Relaxed point defects in C (R-3m)

Each is one defect in a periodic cell, named by the atoms that it adds and removes. Nearby atoms may have rearranged, and its site needn't be the most stable one. Unless it was free, the lattice is the bulk crystal's, which may come from another functional.

One C vacancy (C59, charge +2), loosely relaxed in r2SCAN+rVV10:
59
Lattice="-4.5752 -7.9244 0 -9.1504 0 0 -4.5752 -2.6415 -8.1698" pbc="T T T"
C -9.865 -6.522 -7.257
C -8.431 -6.542 -7.19
C -10.546 -5.3 -7.25
C -9.796 -4.07 -7.198
C -8.398 -4.093 -7.128
C -7.702 -5.349 -7.042
C -8.001 -7.715 -6.507
C -10.359 -7.641 -6.477
C -11.731 -5.148 -6.47
C -10.531 -3.128 -6.403
C -7.706 -3.159 -6.298
C -6.603 -5.202 -6.094
C -9.193 -8.395 -5.982
C -11.73 -3.803 -5.918
C -6.873 -7.621 -5.74
C -11.495 -7.49 -5.722
C -12.165 -6.225 -5.682
C -6.544 -3.817 -5.726
C -9.842 -2.214 -5.62
C -8.434 -2.22 -5.571
C -6.322 -6.367 -5.307
C -9.183 -8.913 -4.727
C -12.237 -3.546 -4.675
C -6.677 -8.304 -4.455
C -6.007 -3.397 -4.51
C -11.682 -8.164 -4.399
C -12.662 -6.003 -4.359
C -10.423 -1.675 -4.35
C -7.946 -1.62 -4.299
C -7.938 -8.991 -3.873
C -6.268 -6.924 -3.929
C -10.403 -8.895 -3.848
C -12.951 -4.62 -3.828
C -11.717 -2.439 -3.802
C -6.682 -2.305 -3.73
C -12.198 -7.041 -3.558
C -5.225 -4.16 -3.628
C -9.206 -1.684 -3.47
C -9.829 -8.336 -2.594
C -8.424 -8.347 -2.634
C -6.592 -6.594 -2.57
C -12.172 -4.407 -2.512
C -11.516 -3.158 -2.502
C -6.019 -4.147 -2.429
C -6.849 -2.972 -2.417
C -11.727 -6.803 -2.249
C -9.21 -2.246 -2.238
C -7.685 -7.363 -1.967
C -6.542 -5.321 -1.868
C -10.529 -7.45 -1.778
C -11.725 -5.464 -1.721
C -10.366 -2.986 -1.734
C -8.009 -2.907 -1.706
C -8.395 -6.483 -1.067
C -9.785 -6.521 -0.971
C -7.7 -5.231 -1.023
C -10.537 -5.292 -0.929
C -9.87 -4.067 -0.925
C -8.427 -4.039 -0.925

One C vacancy (C59, charge -2), relaxed in r2SCAN+rVV10:
59
Lattice="-4.5752 -7.9244 0 -9.1504 0 0 -4.5752 -2.6415 -8.1698" pbc="T T T"
C -8.434 -6.56 -7.193
C -9.872 -6.541 -7.234
C -10.551 -5.319 -7.216
C -9.8 -4.08 -7.181
C -7.698 -5.368 -7.053
C -8.397 -4.114 -7.111
C -8.01 -7.733 -6.524
C -10.366 -7.642 -6.458
C -11.734 -5.158 -6.454
C -10.528 -3.135 -6.415
C -7.701 -3.17 -6.297
C -6.6 -5.214 -6.102
C -9.201 -8.396 -5.957
C -11.727 -3.81 -5.901
C -6.513 -3.812 -5.76
C -6.903 -7.604 -5.73
C -11.501 -7.476 -5.695
C -12.166 -6.221 -5.651
C -9.84 -2.213 -5.635
C -8.44 -2.212 -5.594
C -6.328 -6.373 -5.315
C -9.197 -8.928 -4.711
C -12.217 -3.554 -4.67
C -5.997 -3.39 -4.546
C -6.703 -8.29 -4.448
C -11.682 -8.152 -4.376
C -10.419 -1.659 -4.356
C -12.662 -6.001 -4.331
C -7.943 -1.608 -4.318
C -7.949 -8.991 -3.863
C -6.276 -6.921 -3.915
C -10.411 -8.902 -3.821
C -12.948 -4.608 -3.823
C -11.7 -2.437 -3.808
C -6.692 -2.309 -3.744
C -5.21 -4.114 -3.649
C -12.203 -7.031 -3.516
C -9.2 -1.673 -3.479
C -9.827 -8.351 -2.56
C -8.427 -8.351 -2.605
C -6.567 -6.596 -2.588
C -12.168 -4.401 -2.516
C -6.015 -4.13 -2.45
C -11.498 -3.166 -2.512
C -6.85 -2.982 -2.442
C -9.205 -2.242 -2.256
C -11.774 -6.833 -2.2
C -7.671 -7.376 -1.94
C -6.546 -5.306 -1.91
C -10.539 -7.454 -1.766
C -11.719 -5.461 -1.737
C -10.364 -2.974 -1.728
C -8.006 -2.9 -1.719
C -8.38 -6.487 -1.082
C -7.698 -5.221 -1.067
C -9.785 -6.515 -0.995
C -10.531 -5.287 -0.951
C -9.868 -4.058 -0.951
C -8.421 -4.026 -0.956

One C vacancy (C59, charge -4), loosely relaxed in r2SCAN+rVV10:
59
Lattice="-4.5752 -7.9244 0 -9.1504 0 0 -4.5752 -2.6415 -8.1698" pbc="T T T"
C -9.858 -6.518 -7.242
C -8.429 -6.542 -7.185
C -10.539 -5.304 -7.222
C -9.786 -4.07 -7.177
C -8.381 -4.106 -7.098
C -7.687 -5.356 -7.026
C -8.021 -7.728 -6.516
C -10.344 -7.643 -6.468
C -11.75 -5.14 -6.49
C -10.517 -3.124 -6.412
C -7.683 -3.164 -6.283
C -6.6 -5.201 -6.062
C -9.205 -8.387 -5.974
C -11.713 -3.81 -5.914
C -6.888 -7.608 -5.732
C -11.49 -7.462 -5.698
C -12.15 -6.21 -5.661
C -6.503 -3.798 -5.725
C -9.827 -2.201 -5.631
C -8.43 -2.2 -5.589
C -6.327 -6.38 -5.291
C -9.216 -9.031 -4.738
C -12.224 -3.535 -4.69
C -5.896 -3.296 -4.571
C -6.714 -8.298 -4.446
C -11.684 -8.134 -4.383
C -10.419 -1.656 -4.352
C -12.644 -5.975 -4.341
C -7.95 -1.598 -4.313
C -7.966 -9.008 -3.878
C -6.275 -6.953 -3.888
C -10.423 -8.892 -3.826
C -12.935 -4.592 -3.826
C -11.696 -2.446 -3.806
C -6.686 -2.292 -3.747
C -5.205 -4.12 -3.637
C -12.221 -7.022 -3.524
C -9.203 -1.627 -3.472
C -8.45 -8.36 -2.626
C -9.847 -8.34 -2.577
C -6.583 -6.625 -2.569
C -12.172 -4.395 -2.509
C -6.045 -4.168 -2.492
C -11.489 -3.177 -2.515
C -6.89 -3.026 -2.49
C -9.208 -2.251 -2.256
C -11.788 -6.828 -2.206
C -7.69 -7.402 -1.939
C -6.533 -5.341 -1.88
C -10.556 -7.454 -1.769
C -11.735 -5.467 -1.72
C -10.358 -2.964 -1.715
C -8.02 -2.923 -1.731
C -8.392 -6.505 -1.078
C -7.7 -5.246 -1.061
C -9.799 -6.522 -0.997
C -10.544 -5.295 -0.943
C -9.861 -4.07 -0.937
C -8.432 -4.052 -0.939

One C vacancy (C59, charge +1, atomic moments summing to 0.6 μB), relaxed in r2SCAN+rVV10:
59
Lattice="-4.5752 -7.9244 0 -9.1504 0 0 -4.5752 -2.6415 -8.1698" pbc="T T T"
C -9.867 -6.527 -7.249
C -8.427 -6.544 -7.194
C -10.545 -5.305 -7.239
C -9.797 -4.073 -7.191
C -8.396 -4.096 -7.118
C -7.7 -5.354 -7.042
C -8.001 -7.715 -6.51
C -10.363 -7.64 -6.475
C -11.729 -5.148 -6.46
C -10.531 -3.131 -6.406
C -7.708 -3.158 -6.298
C -6.6 -5.209 -6.091
C -9.195 -8.39 -5.976
C -11.737 -3.802 -5.912
C -6.879 -7.614 -5.736
C -11.499 -7.484 -5.718
C -12.172 -6.226 -5.68
C -6.537 -3.82 -5.726
C -9.849 -2.217 -5.623
C -8.438 -2.221 -5.578
C -6.317 -6.371 -5.308
C -9.189 -8.909 -4.722
C -12.239 -3.545 -4.676
C -6.683 -8.297 -4.452
C -6.004 -3.392 -4.523
C -11.683 -8.161 -4.396
C -12.66 -6.007 -4.355
C -10.42 -1.666 -4.352
C -7.941 -1.617 -4.31
C -7.944 -8.99 -3.872
C -6.257 -6.926 -3.917
C -10.406 -8.893 -3.837
C -12.952 -4.62 -3.828
C -11.714 -2.435 -3.808
C -6.679 -2.304 -3.732
C -5.223 -4.153 -3.632
C -12.202 -7.043 -3.544
C -9.2 -1.684 -3.474
C -9.827 -8.34 -2.581
C -8.419 -8.35 -2.622
C -6.575 -6.601 -2.573
C -12.175 -4.4 -2.515
C -11.516 -3.157 -2.508
C -6.019 -4.148 -2.43
C -6.843 -2.979 -2.422
C -11.731 -6.806 -2.246
C -9.208 -2.248 -2.243
C -7.683 -7.368 -1.958
C -6.548 -5.322 -1.88
C -10.531 -7.458 -1.77
C -11.724 -5.458 -1.733
C -10.367 -2.985 -1.736
C -8.006 -2.905 -1.71
C -8.395 -6.485 -1.072
C -9.789 -6.523 -0.978
C -7.704 -5.23 -1.037
C -10.539 -5.29 -0.94
C -9.873 -4.066 -0.934
C -8.426 -4.033 -0.935

One C vacancy (C59, charge -1, atomic moments summing to 0.6 μB), relaxed in r2SCAN+rVV10:
59
Lattice="-4.5752 -7.9244 0 -9.1504 0 0 -4.5752 -2.6415 -8.1698" pbc="T T T"
C -8.425 -6.552 -7.196
C -9.867 -6.533 -7.24
C -10.548 -5.314 -7.227
C -9.798 -4.078 -7.183
C -8.396 -4.105 -7.111
C -7.695 -5.362 -7.043
C -7.998 -7.718 -6.515
C -10.36 -7.638 -6.466
C -11.731 -5.155 -6.458
C -10.528 -3.136 -6.408
C -7.709 -3.165 -6.296
C -6.594 -5.214 -6.095
C -9.193 -8.387 -5.963
C -11.734 -3.808 -5.905
C -6.886 -7.602 -5.727
C -11.496 -7.477 -5.704
C -12.167 -6.224 -5.666
C -6.525 -3.815 -5.737
C -9.847 -2.217 -5.629
C -8.441 -2.219 -5.585
C -6.312 -6.37 -5.309
C -9.19 -8.911 -4.713
C -12.233 -3.549 -4.676
C -5.998 -3.385 -4.541
C -6.692 -8.289 -4.444
C -11.681 -8.157 -4.387
C -10.422 -1.662 -4.355
C -12.666 -6.005 -4.346
C -7.942 -1.611 -4.315
C -7.945 -8.989 -3.864
C -6.26 -6.923 -3.905
C -10.407 -8.896 -3.826
C -12.958 -4.614 -3.828
C -11.71 -2.436 -3.81
C -6.683 -2.304 -3.74
C -5.221 -4.135 -3.64
C -12.206 -7.039 -3.53
C -9.201 -1.68 -3.477
C -8.42 -8.351 -2.607
C -9.827 -8.344 -2.566
C -6.561 -6.602 -2.577
C -12.179 -4.4 -2.519
C -11.512 -3.163 -2.514
C -6.019 -4.137 -2.437
C -6.848 -2.985 -2.437
C -9.208 -2.249 -2.254
C -11.756 -6.821 -2.232
C -7.676 -7.374 -1.943
C -6.549 -5.314 -1.897
C -10.535 -7.461 -1.764
C -11.724 -5.458 -1.743
C -10.372 -2.982 -1.735
C -8.008 -2.904 -1.717
C -8.388 -6.487 -1.079
C -7.704 -5.225 -1.055
C -9.79 -6.522 -0.99
C -10.538 -5.29 -0.956
C -8.426 -4.029 -0.951
C -9.876 -4.062 -0.948

One interstitial C atom (C61, charge +2), loosely relaxed in r2SCAN+rVV10:
61
Lattice="-4.5752 -7.9244 0 -9.1504 0 0 -4.5752 -2.6415 -8.1698" pbc="T T T"
C -9.86 -6.5 -7.26
C -8.42 -6.504 -7.259
C -10.553 -5.303 -7.257
C -7.732 -5.302 -7.255
C -9.838 -4.054 -7.259
C -8.456 -4.061 -7.256
C -10.294 -7.586 -6.411
C -7.973 -7.594 -6.419
C -11.72 -5.142 -6.418
C -6.57 -5.14 -6.409
C -10.559 -3.117 -6.421
C -7.727 -3.139 -6.409
C -9.129 -8.26 -5.932
C -11.714 -3.796 -5.941
C -6.562 -3.802 -5.928
C -6.802 -7.444 -5.661
C -6.103 -6.224 -5.655
C -9.841 -2.186 -5.659
C -8.43 -2.197 -5.651
C -11.453 -7.438 -5.646
C -12.164 -6.22 -5.649
C -4.559 -2.641 -4.967
C -9.131 -9.121 -4.71
C -12.457 -3.363 -4.716
C -5.811 -3.368 -4.719
C -11.659 -8.168 -4.356
C -6.59 -8.177 -4.366
C -12.9 -6.029 -4.359
C -5.359 -6.04 -4.362
C -10.373 -1.644 -4.367
C -7.901 -1.644 -4.363
C -10.405 -8.921 -3.793
C -7.85 -8.918 -3.786
C -12.915 -4.569 -3.792
C -5.344 -4.575 -3.793
C -11.65 -2.356 -3.79
C -6.622 -2.363 -3.798
C -12.206 -7.06 -3.512
C -6.042 -7.072 -3.514
C -9.133 -1.722 -3.52
C -6.123 -4.361 -2.558
C -6.826 -3.139 -2.558
C -9.835 -8.353 -2.548
C -8.428 -8.357 -2.545
C -12.137 -4.36 -2.55
C -11.44 -3.139 -2.548
C -11.73 -6.786 -2.275
C -6.531 -6.785 -2.275
C -9.133 -2.281 -2.285
C -10.531 -7.454 -1.754
C -7.717 -7.454 -1.757
C -11.708 -5.418 -1.757
C -6.544 -5.417 -1.759
C -10.304 -2.977 -1.762
C -7.951 -2.98 -1.765
C -9.821 -6.524 -0.942
C -8.42 -6.525 -0.939
C -10.545 -5.27 -0.948
C -7.699 -5.267 -0.943
C -9.847 -4.056 -0.949
C -8.399 -4.055 -0.946

One interstitial C atom (C61, charge -2), relaxed in r2SCAN+rVV10:
61
Lattice="-4.5752 -7.9244 0 -9.1504 0 0 -4.5752 -2.6415 -8.1698" pbc="T T T"
C -9.861 -4.115 -7.302
C -8.474 -4.088 -7.266
C -15.153 -9.598 -7.244
C -9.891 -6.562 -7.218
C -8.447 -6.55 -7.211
C -10.582 -5.35 -7.237
C -7.75 -5.328 -7.215
C -10.677 -3.057 -6.735
C -11.759 -5.175 -6.454
C -7.765 -3.122 -6.459
C -10.356 -7.623 -6.402
C -8.006 -7.601 -6.377
C -6.59 -5.167 -6.415
C -11.79 -3.777 -5.994
C -9.182 -8.309 -5.858
C -6.581 -3.792 -5.9
C -9.881 -1.915 -5.924
C -12.209 -6.233 -5.669
C -8.449 -2.179 -5.74
C -11.506 -7.451 -5.649
C -6.881 -7.426 -5.6
C -6.171 -6.225 -5.616
C -12.271 -3.495 -4.761
C -6.078 -3.502 -4.679
C -9.187 -8.82 -4.608
C -10.429 -1.594 -4.474
C -11.72 -8.18 -4.363
C -12.948 -6.042 -4.38
C -7.936 -1.674 -4.428
C -6.662 -8.17 -4.326
C -5.413 -6.035 -4.346
C -12.941 -4.552 -3.867
C -11.71 -2.392 -3.903
C -10.43 -8.895 -3.776
C -7.946 -8.93 -3.765
C -5.399 -4.541 -3.813
C -6.649 -2.402 -3.83
C -9.194 -1.766 -3.622
C -12.271 -7.079 -3.511
C -6.096 -7.072 -3.469
C -12.174 -4.369 -2.606
C -11.488 -3.143 -2.622
C -9.909 -8.361 -2.459
C -6.147 -4.348 -2.521
C -6.856 -3.128 -2.547
C -8.485 -8.431 -2.443
C -9.194 -2.312 -2.381
C -11.759 -6.807 -2.282
C -6.618 -6.779 -2.257
C -11.726 -5.422 -1.809
C -6.62 -5.405 -1.753
C -10.366 -2.992 -1.838
C -8.02 -2.987 -1.808
C -7.822 -7.438 -1.704
C -10.656 -7.524 -1.641
C -7.805 -5.274 -0.961
C -9.925 -4.062 -1.002
C -8.476 -4.039 -0.967
C -8.504 -6.53 -0.865
C -10.625 -5.265 -0.94
C -10.01 -6.627 -0.524

One interstitial C atom (C61, charge -4), loosely relaxed in r2SCAN+rVV10:
61
Lattice="-4.5752 -7.9244 0 -9.1504 0 0 -4.5752 -2.6415 -8.1698" pbc="T T T"
C -9.873 -6.499 -7.267
C -8.438 -6.503 -7.264
C -10.577 -5.294 -7.245
C -7.731 -5.299 -7.243
C -9.853 -4.052 -7.243
C -8.458 -4.053 -7.241
C -10.306 -7.608 -6.455
C -6.552 -5.144 -6.457
C -7.999 -7.605 -6.448
C -11.756 -5.144 -6.448
C -10.576 -3.11 -6.443
C -7.735 -3.114 -6.449
C -9.154 -8.318 -6.001
C -11.759 -3.785 -5.927
C -6.546 -3.781 -5.921
C -6.839 -7.434 -5.658
C -12.165 -6.224 -5.653
C -6.144 -6.218 -5.66
C -9.861 -2.193 -5.683
C -8.445 -2.205 -5.675
C -11.455 -7.43 -5.649
C -12.267 -3.476 -4.697
C -6.045 -3.482 -4.696
C -9.154 -8.618 -4.583
C -11.685 -8.154 -4.365
C -6.618 -8.162 -4.365
C -12.927 -6.02 -4.374
C -5.39 -6.025 -4.374
C -10.396 -1.65 -4.397
C -7.923 -1.663 -4.397
C -6.63 -2.394 -3.852
C -10.435 -8.935 -3.82
C -7.881 -8.923 -3.807
C -12.927 -4.525 -3.828
C -5.388 -4.533 -3.83
C -11.688 -2.395 -3.844
C -9.16 -7.256 -3.642
C -12.302 -7.084 -3.489
C -6.028 -7.077 -3.49
C -9.158 -1.694 -3.545
C -9.906 -8.221 -2.619
C -8.415 -8.241 -2.594
C -12.184 -4.322 -2.539
C -6.135 -4.32 -2.545
C -11.489 -3.104 -2.547
C -6.833 -3.104 -2.548
C -9.155 -2.262 -2.309
C -11.788 -6.763 -2.244
C -6.533 -6.756 -2.243
C -11.757 -5.387 -1.753
C -6.557 -5.384 -1.754
C -10.334 -2.938 -1.775
C -7.981 -2.938 -1.773
C -10.648 -7.415 -1.664
C -7.679 -7.415 -1.672
C -10.573 -5.222 -0.964
C -7.741 -5.226 -0.957
C -9.882 -4.016 -0.97
C -8.425 -4.017 -0.956
C -9.87 -6.484 -0.93
C -8.443 -6.487 -0.913

One interstitial C atom (C61, charge +1, atomic moments summing to 0.6 μB), loosely relaxed in r2SCAN+rVV10:
61
Lattice="-4.5752 -7.9244 0 -9.1504 0 0 -4.5752 -2.6415 -8.1698" pbc="T T T"
C -9.856 -6.497 -7.263
C -8.416 -6.501 -7.264
C -10.547 -5.303 -7.262
C -7.727 -5.303 -7.26
C -9.828 -4.054 -7.26
C -8.449 -4.058 -7.258
C -10.29 -7.579 -6.407
C -7.975 -7.582 -6.411
C -11.704 -5.142 -6.41
C -6.573 -5.139 -6.404
C -10.545 -3.127 -6.412
C -7.727 -3.142 -6.403
C -9.132 -8.237 -5.91
C -11.688 -3.809 -5.916
C -6.574 -3.807 -5.906
C -6.805 -7.441 -5.653
C -9.836 -2.189 -5.653
C -11.452 -7.437 -5.645
C -12.16 -6.22 -5.648
C -6.106 -6.222 -5.648
C -8.428 -2.198 -5.644
C -4.555 -2.643 -5.079
C -9.131 -9.122 -4.721
C -12.451 -3.367 -4.726
C -5.808 -3.367 -4.721
C -11.658 -8.17 -4.354
C -6.595 -8.183 -4.364
C -12.9 -6.025 -4.361
C -5.36 -6.035 -4.358
C -10.378 -1.643 -4.367
C -7.896 -1.648 -4.355
C -10.394 -8.923 -3.795
C -7.866 -8.927 -3.793
C -12.914 -4.555 -3.797
C -5.347 -4.561 -3.794
C -11.66 -2.365 -3.795
C -6.611 -2.369 -3.796
C -12.21 -7.06 -3.515
C -6.044 -7.07 -3.507
C -9.135 -1.719 -3.514
C -12.137 -4.359 -2.552
C -6.126 -4.357 -2.554
C -6.83 -3.143 -2.554
C -8.431 -8.36 -2.543
C -9.836 -8.348 -2.549
C -11.442 -3.14 -2.546
C -11.736 -6.787 -2.278
C -6.53 -6.787 -2.275
C -9.134 -2.28 -2.281
C -10.537 -7.453 -1.753
C -7.722 -7.463 -1.756
C -11.712 -5.418 -1.758
C -6.543 -5.416 -1.76
C -10.31 -2.978 -1.757
C -7.955 -2.981 -1.759
C -9.825 -6.525 -0.943
C -8.426 -6.528 -0.945
C -10.55 -5.268 -0.948
C -7.703 -5.271 -0.948
C -9.853 -4.057 -0.948
C -8.403 -4.059 -0.947

One interstitial C atom (C61, charge -1, atomic moments summing to 0.6 μB), loosely relaxed in r2SCAN+rVV10:
61
Lattice="-4.5752 -7.9244 0 -9.1504 0 0 -4.5752 -2.6415 -8.1698" pbc="T T T"
C -15.044 -9.63 -7.252
C -9.87 -4.122 -7.311
C -8.489 -4.098 -7.261
C -9.898 -6.565 -7.22
C -8.457 -6.556 -7.209
C -10.591 -5.354 -7.238
C -7.763 -5.337 -7.208
C -10.689 -3.059 -6.728
C -11.768 -5.182 -6.456
C -10.358 -7.629 -6.403
C -8.005 -7.616 -6.384
C -6.6 -5.173 -6.405
C -7.77 -3.134 -6.442
C -11.805 -3.78 -6.004
C -9.184 -8.319 -5.863
C -6.578 -3.799 -5.89
C -9.858 -1.926 -5.908
C -12.209 -6.235 -5.666
C -8.424 -2.184 -5.727
C -11.502 -7.454 -5.647
C -6.874 -7.439 -5.612
C -6.164 -6.227 -5.622
C -12.268 -3.495 -4.765
C -6.078 -3.506 -4.671
C -9.183 -8.824 -4.61
C -10.431 -1.598 -4.479
C -11.719 -8.177 -4.359
C -12.951 -6.038 -4.382
C -7.933 -1.674 -4.412
C -6.658 -8.176 -4.332
C -5.414 -6.039 -4.344
C -12.939 -4.548 -3.871
C -11.716 -2.39 -3.904
C -10.425 -8.894 -3.779
C -7.944 -8.928 -3.765
C -5.397 -4.544 -3.809
C -6.643 -2.396 -3.827
C -9.196 -1.766 -3.62
C -12.271 -7.073 -3.514
C -6.112 -7.066 -3.472
C -12.174 -4.365 -2.61
C -11.489 -3.14 -2.625
C -9.913 -8.357 -2.459
C -6.152 -4.342 -2.523
C -6.858 -3.118 -2.545
C -8.491 -8.432 -2.444
C -9.195 -2.306 -2.379
C -11.763 -6.801 -2.287
C -6.635 -6.768 -2.263
C -11.732 -5.416 -1.811
C -6.627 -5.395 -1.761
C -10.369 -2.985 -1.837
C -8.02 -2.978 -1.804
C -7.832 -7.439 -1.712
C -10.657 -7.516 -1.642
C -7.807 -5.263 -0.962
C -9.926 -4.049 -0.999
C -8.474 -4.028 -0.961
C -8.493 -6.526 -0.856
C -10.635 -5.248 -0.939
C -10.004 -6.608 -0.55

One interstitial C atom (C61, charge -3, atomic moments summing to 0.5 μB), loosely relaxed in r2SCAN+rVV10:
61
Lattice="-4.5752 -7.9244 0 -9.1504 0 0 -4.5752 -2.6415 -8.1698" pbc="T T T"
C -9.875 -6.492 -7.268
C -8.438 -6.493 -7.263
C -10.582 -5.291 -7.245
C -7.729 -5.291 -7.241
C -9.857 -4.044 -7.24
C -8.46 -4.044 -7.235
C -10.308 -7.605 -6.46
C -7.999 -7.6 -6.455
C -11.761 -5.142 -6.451
C -6.552 -5.142 -6.453
C -10.569 -3.111 -6.431
C -7.745 -3.113 -6.433
C -9.154 -8.311 -6.005
C -11.76 -3.786 -5.92
C -6.548 -3.783 -5.908
C -11.46 -7.429 -5.659
C -6.837 -7.436 -5.669
C -12.17 -6.222 -5.659
C -6.142 -6.219 -5.66
C -9.866 -2.183 -5.681
C -8.45 -2.195 -5.671
C -12.254 -3.483 -4.689
C -6.054 -3.487 -4.686
C -9.152 -8.623 -4.589
C -11.679 -8.153 -4.371
C -6.622 -8.166 -4.373
C -12.921 -6.019 -4.374
C -5.397 -6.025 -4.369
C -7.927 -1.654 -4.389
C -10.399 -1.645 -4.393
C -10.433 -8.936 -3.823
C -7.879 -8.929 -3.814
C -12.926 -4.527 -3.826
C -5.384 -4.531 -3.825
C -11.686 -2.395 -3.839
C -6.634 -2.388 -3.842
C -9.151 -7.258 -3.652
C -12.264 -7.063 -3.501
C -6.058 -7.064 -3.497
C -9.161 -1.708 -3.544
C -9.9 -8.235 -2.619
C -8.411 -8.246 -2.602
C -12.186 -4.327 -2.536
C -6.132 -4.322 -2.54
C -11.488 -3.106 -2.544
C -6.84 -3.106 -2.547
C -9.158 -2.258 -2.303
C -11.794 -6.767 -2.242
C -6.528 -6.763 -2.237
C -11.755 -5.386 -1.753
C -6.564 -5.383 -1.758
C -10.337 -2.945 -1.774
C -7.982 -2.942 -1.772
C -10.631 -7.412 -1.688
C -7.678 -7.423 -1.675
C -10.574 -5.229 -0.965
C -7.74 -5.229 -0.957
C -9.883 -4.021 -0.968
C -8.427 -4.024 -0.954
C -9.867 -6.493 -0.932
C -8.438 -6.499 -0.923
